Relaxed surfaces of Sn9Bi6OSe2 (Cm)

Miller indices refer to the conventional cell with roughly a = 8.3 Å, b = 12.7 Å, c = 10.6 Å, beta = 92.7°. A slab's termination, or an adsorbate's site, needn't be the most stable one. Unless it was free, the lattice is the bulk crystal's, which may come from another functional.

A (001) slab (6 Bi, 1 O, 2 Se and 9 Sn atoms), relaxed in r2SCAN with the first 6 atoms held:
18
Lattice="7.5753 0 0 -3.0154 6.9493 0 0 0 23.0934" pbc="T T F"
Sn 5.567 0.984 10.286
Sn -1.313 5.499 10.286
Sn 2.116 3.225 10.691
Bi 4.96 3.428 11.969
Bi 1.17 5.914 11.969
Bi 0.739 1.127 12.266
Sn 4.615 3.597 6.982
Sn 1.463 5.665 6.982
O 3.356 5.114 7.859
Se 3.735 1.277 8.29
Se -0.315 3.935 8.29
Sn 4.536 6.913 8.367
Sn 3.245 4.945 14.385
Sn 2.683 0.381 14.491
Sn -0.719 2.612 14.491
Bi 5.346 0.42 15.843
Bi -1.743 5.071 15.843
Bi 1.876 2.86 15.974

A (001) slab (6 Bi, 1 O, 2 Se and 9 Sn atoms), relaxed in r2SCAN with the first 6 atoms held:
18
Lattice="7.5753 0 0 -3.0154 6.9493 0 0 0 23.2464" pbc="T T F"
Sn 4.423 3.477 10.981
Sn 1.429 5.442 10.981
O 3.365 5.129 11.821
Sn 4.538 6.916 11.948
Se 3.3 1.553 12.538
Se 0.111 3.645 12.538
Sn 3.837 5.848 7.328
Sn 3.373 0.952 7.566
Sn -0.47 3.474 7.566
Bi 2.339 3.564 8.637
Bi 5.936 1.145 9.106
Bi -1.313 5.901 9.106
Sn 5.237 0.597 14.126
Sn -1.537 5.042 14.126
Sn 2.155 3.285 14.321
Bi 0.633 0.965 15.452
Bi 5.677 2.798 16.099
Bi 0.307 6.322 16.099

A (010) slab (18 Bi, 3 O, 6 Se and 27 Sn atoms), relaxed in r2SCAN with the first 18 atoms held:
54
Lattice="8.3117 0 0 -0.5151 10.7094 0 0 0 31.6699" pbc="T T F"
Sn 0.663 9.895 13.564
Se 7.264 0.743 13.68
Bi 3.52 7.819 13.772
Sn 6.104 6.321 13.939
Sn 3.877 2.242 13.992
Bi 1.431 3.925 14.039
Bi 5.587 3.925 15.84
Sn 8.033 2.242 15.888
Sn 1.948 6.321 15.94
Bi 7.676 7.819 16.107
Se 3.108 0.743 16.199
Sn 4.818 9.895 16.316
O 6.134 0.026 18.106
Sn 8.272 0.153 18.106
Sn 3.858 2.647 18.106
Bi 1.348 4.222 18.106
Sn 6.183 6.144 18.106
Bi 3.61 7.679 18.106
Bi 5.096 3.186 7.135
Sn 7.501 1.392 7.497
Sn 1.449 5.643 7.525
Se 2.597 10.569 7.842
Sn 5.045 9.423 7.936
Bi 7.544 7.176 8.746
Bi 0.991 3.188 9.156
Sn 5.523 5.178 9.168
Bi 3.318 7.089 9.307
Sn 3.682 1.954 9.357
Se 6.759 0.268 9.886
Sn 0.604 9.94 9.956
O 1.884 0.103 11.746
Sn 4.033 0.238 11.81
Sn 2.168 6.022 11.846
Bi 7.919 7.517 11.799
Sn 8.024 2.736 11.897
Bi 5.43 4.11 11.893
Se 2.997 0.644 19.804
Sn 4.731 9.884 19.834
Bi 7.7 7.919 20.092
Sn 1.875 6.316 20.156
Bi 5.615 3.878 20.569
Sn 7.805 1.816 20.696
Sn 3.671 2.142 21.919
Bi 1.192 3.672 22.278
Sn 2.917 6.576 22.837
Sn 6.837 7.271 22.866
Bi 4.483 9.128 22.886
Sn 1.148 9.873 23.016
Se 7.524 0.509 23.113
Bi 5.269 4.882 23.498
Sn 4.304 0.899 24.533
O 2.199 0.544 24.563
Bi 0.778 7.392 24.72
Sn 0.706 2.013 24.844

A (11-1) slab (18 Bi, 3 O, 6 Se and 27 Sn atoms), relaxed in r2SCAN with the first 18 atoms held:
54
Lattice="7.5753 0 0 -3.298 12.5373 0 0 0 31.2938" pbc="T T F"
Bi 2.54 10.586 13.166
Se 0.111 2.53 13.54
Bi 1.17 6.428 13.824
Sn -0.136 9.242 13.839
Sn 4.423 1.112 14.206
Sn 6.262 4.774 14.344
O 3.365 2.689 15.18
Bi -1.035 11.741 15.334
Bi 5.299 7.805 15.517
Sn 1.429 2.134 15.885
Sn 3.818 10.478 15.869
Sn 2.552 6.04 16.424
Sn 4.538 3.726 16.641
Bi 6.165 0.522 17.229
Bi 1.945 8.748 17.636
Se 0.285 5.055 17.689
Sn 0.377 11.55 17.97
Sn -0.899 7.551 18.128
Bi 5.16 2.48 7.711
Bi 4.384 7.236 7.705
Se 0.021 11.501 7.795
Sn 2.458 1.442 8.44
Sn -2.329 10.367 8.434
Sn 3.577 4.672 8.789
Bi 0.576 4.126 9.277
Bi 2.041 8.336 9.369
O 4.087 11.798 9.42
Sn -0.873 6.836 9.721
Sn 1.964 11.398 9.838
Sn 5.764 2.139 10.626
Se 2.924 1.335 11.224
Bi -1.659 9.318 11.306
Sn -2.95 12.531 11.398
Bi 4.943 4.986 11.592
Sn 1.958 3.906 11.971
Sn 3.35 7.907 12.018
Bi 2.819 1.734 19.009
Se 4.74 6.189 19.517
Bi -1.717 10.04 19.721
Sn 1.438 4.613 20.342
Sn 3.264 8.514 20.274
Bi 6.596 2.752 20.441
Sn 0.745 0.3 20.83
O 0.317 6.284 21.132
Bi 2.415 11.379 21.321
Sn 4.038 1.762 21.751
Sn 5.972 5.732 21.878
Sn 1.687 7.245 22.448
Sn -0.406 9.751 22.413
Bi 2.822 4.26 23.221
Sn 0.287 2.688 23.288
Se 5.151 8.316 23.422
Bi 2.076 0.141 23.624
Sn 3.939 10.714 23.792

A (021) slab (18 Bi, 3 O, 6 Se and 27 Sn atoms), relaxed in r2SCAN with the first 21 atoms held:
54
Lattice="8.3117 0 0 -4.6709 12.442 0 0 0 30.5939" pbc="T T F"
Sn 0.663 10.83 12.461
Sn 3.858 2.278 12.682
Sn 1.948 6.544 12.687
Se -1.562 12.111 13.354
Bi 1.348 3.634 13.483
Bi -0.636 7.748 13.594
Sn -0.279 0.8 14.385
Sn 6.183 5.289 14.462
Sn -3.493 9.429 14.83
Bi 3.61 6.609 15.243
Bi 5.587 2.224 15.283
Se 2.593 10.829 15.522
Sn -0.794 12.277 16.017
Sn 1.948 4.338 16.416
Bi 1.431 1.308 16.833
O -2.692 9.241 16.799
Sn -0.555 9.349 16.863
Bi -0.636 5.713 17.035
Sn 4.818 7.606 17.912
Sn 6.104 3.32 18.139
Sn 3.343 11.496 18.133
Sn -2.114 9.632 7.231
Sn -0.312 5.208 7.595
Bi 5.568 6.84 8.134
Se 7.122 2.712 8.172
Sn 4.223 3.827 8.738
Bi 3.827 10.753 8.731
Sn 2.019 8.398 9.039
Sn 5.48 0.161 9.337
Bi -0.513 9.779 9.748
Bi 1.745 5.387 9.845
Se 3.293 1.569 10.092
Sn -0.298 3.185 10.655
Sn -2.203 7.594 11.003
O 1.55 12.441 11.31
Sn 0.036 0.195 11.422
Bi 5.515 4.591 11.429
Bi 3.636 9.2 11.484
Se 2.497 8.907 18.539
Bi 5.477 0.456 18.833
Bi 3.55 4.484 19.23
Sn -1.116 10.169 19.783
Sn 1.722 1.933 20.047
Se -2.009 7.676 20.21
Sn 0.76 6.259 20.52
Bi -0.681 3.53 20.876
Bi -3.598 11.435 20.912
Sn 2.843 8.959 21.174
Sn 6.298 0.52 21.67
Bi 3.986 2.716 21.875
Sn 3.883 6.146 21.925
O 1.82 5.643 22.311
Bi 0.406 10.213 22.273
Sn 1.401 3.766 23.122
